Relaxed surfaces of CdSb2O6 (P-31m)

Miller indices refer to the conventional cell with roughly a = 5.3 Å, c = 4.8 Å. A slab's termination, or an adsorbate's site, needn't be the most stable one. Unless it was free, the lattice is the bulk crystal's, which may come from another functional.

A (0001) slab (6 Cd, 36 O and 12 Sb atoms), relaxed in r2SCAN:
54
Lattice="5.2602 0 0 0 9.1109 0 0 0 28.8639" pbc="T T F"
Cd 0.02 0 7.944
O 2.074 0 8.415
O 4.23 1.753 8.448
O 4.23 7.358 8.448
O 1.593 2.767 8.467
O 4.587 4.555 8.525
O 1.593 6.344 8.467
Sb 2.607 1.557 9.596
Sb 0.007 3.075 9.568
Sb 0.007 6.036 9.568
Sb 2.607 7.554 9.596
O 3.364 0 10.598
O 0.905 1.598 10.64
O 0.905 7.513 10.64
O 3.601 2.88 10.678
O 0.748 4.555 10.702
O 3.601 6.231 10.678
Cd 5.242 0 12.047
Cd 2.645 4.555 12.006
O 1.668 2.883 13.348
O 4.553 4.555 13.349
O 1.668 6.228 13.348
O 1.933 0 13.351
O 4.294 1.666 13.354
O 4.294 7.445 13.354
Sb 2.628 1.518 14.437
Sb 0.002 3.037 14.427
Sb 0.002 6.074 14.427
Sb 2.628 7.592 14.437
O 3.337 0 15.515
O 0.962 1.672 15.516
O 3.596 2.889 15.51
O 0.697 4.555 15.513
O 3.596 6.222 15.51
O 0.962 7.439 15.516
Cd 2.648 4.555 16.817
Cd 5.245 0 16.858
O 1.882 0 18.162
O 4.289 1.676 18.186
O 1.725 2.958 18.224
O 1.725 6.153 18.224
O 4.289 7.435 18.186
O 4.527 4.555 18.266
Sb 2.623 1.481 19.296
Sb 0.023 2.998 19.268
Sb 0.023 6.113 19.268
Sb 2.623 7.63 19.296
O 3.304 0 20.339
O 1.037 1.789 20.397
O 3.66 2.802 20.416
O 0.556 4.555 20.449
O 3.66 6.309 20.416
O 1.037 7.322 20.397
Cd 2.61 4.555 20.92

A (0001) slab (3 Cd, 18 O and 6 Sb atoms), relaxed in r2SCAN with the first 9 atoms held:
27
Lattice="5.2602 0 0 -2.6301 4.5555 0 0 0 27.5295" pbc="T T F"
Cd 0 0 12.018
O 1.924 0 13.352
O -0.962 1.666 13.352
O 1.668 2.889 13.352
Sb 2.63 1.518 14.432
Sb 0 3.037 14.432
O 3.336 0 15.512
O 0.962 1.666 15.512
O -1.668 2.889 15.512
Cd 0 0 7.403
O 2.015 0 8.325
O -1.008 1.745 8.325
O 1.622 2.81 8.325
Sb 2.63 1.518 9.495
Sb 0 3.037 9.495
O 3.393 0 10.515
O 0.934 1.617 10.515
O -1.696 2.938 10.515
Cd 0 0 17.014
O 1.939 0 18.158
O -0.969 1.679 18.158
O 1.661 2.877 18.158
Sb 2.63 1.518 19.312
Sb 0 3.037 19.312
O 3.343 0 20.313
O 0.959 1.66 20.313
O -1.671 2.895 20.313
